Relaxed surfaces of HfVAs (I4/mmm)

Miller indices refer to the conventional cell with roughly a = 3.7 Å, c = 14.0 Å. A slab's termination, or an adsorbate's site, needn't be the most stable one. Unless it was free, the lattice is the bulk crystal's, which may come from another functional.

A (110) slab (16 As, 16 Hf and 16 V atoms, net moment 1.4 μB), relaxed in r2SCAN:
48
Lattice="5.2855 0 0 0 14.0291 0 0 0 25.5711" pbc="T T F"
V 1.293 0 7.633
V 3.598 0 7.81
As 5.224 1.941 8.63
As 5.224 12.088 8.63
As 2.619 5.183 8.698
As 2.619 8.846 8.698
Hf 2.588 2.453 8.951
Hf 5.259 4.616 8.985
Hf 5.259 9.413 8.985
Hf 2.588 11.576 8.951
V 1.36 0 10.066
V 1.313 7.015 10.058
V 3.899 7.015 10.097
V 4.074 0 10.204
Hf 0.01 2.46 11.445
Hf 2.636 4.555 11.437
Hf 2.636 9.474 11.437
Hf 0.01 11.569 11.445
As 2.652 1.792 11.5
As 5.278 5.237 11.504
As 5.278 8.792 11.504
As 2.652 12.237 11.5
V 1.36 7.015 12.732
V 1.296 0 12.762
V 3.925 0 12.839
V 3.989 7.015 12.809
As 0.007 1.778 14.067
Hf 2.65 2.459 14.135
Hf 5.275 4.554 14.126
As 2.634 5.223 14.071
As 2.634 8.806 14.071
Hf 5.275 9.475 14.126
Hf 2.65 11.57 14.135
As 0.007 12.251 14.067
V 1.212 7.015 15.367
V 1.386 0 15.474
V 3.973 0 15.513
V 3.926 7.015 15.505
Hf 0.026 2.399 16.586
Hf 2.698 4.561 16.62
Hf 2.698 9.468 16.62
Hf 0.026 11.63 16.586
As 2.667 1.832 16.873
As 0.062 5.074 16.941
As 0.062 8.956 16.941
As 2.667 12.197 16.873
V 1.688 7.015 17.761
V 3.993 7.015 17.939
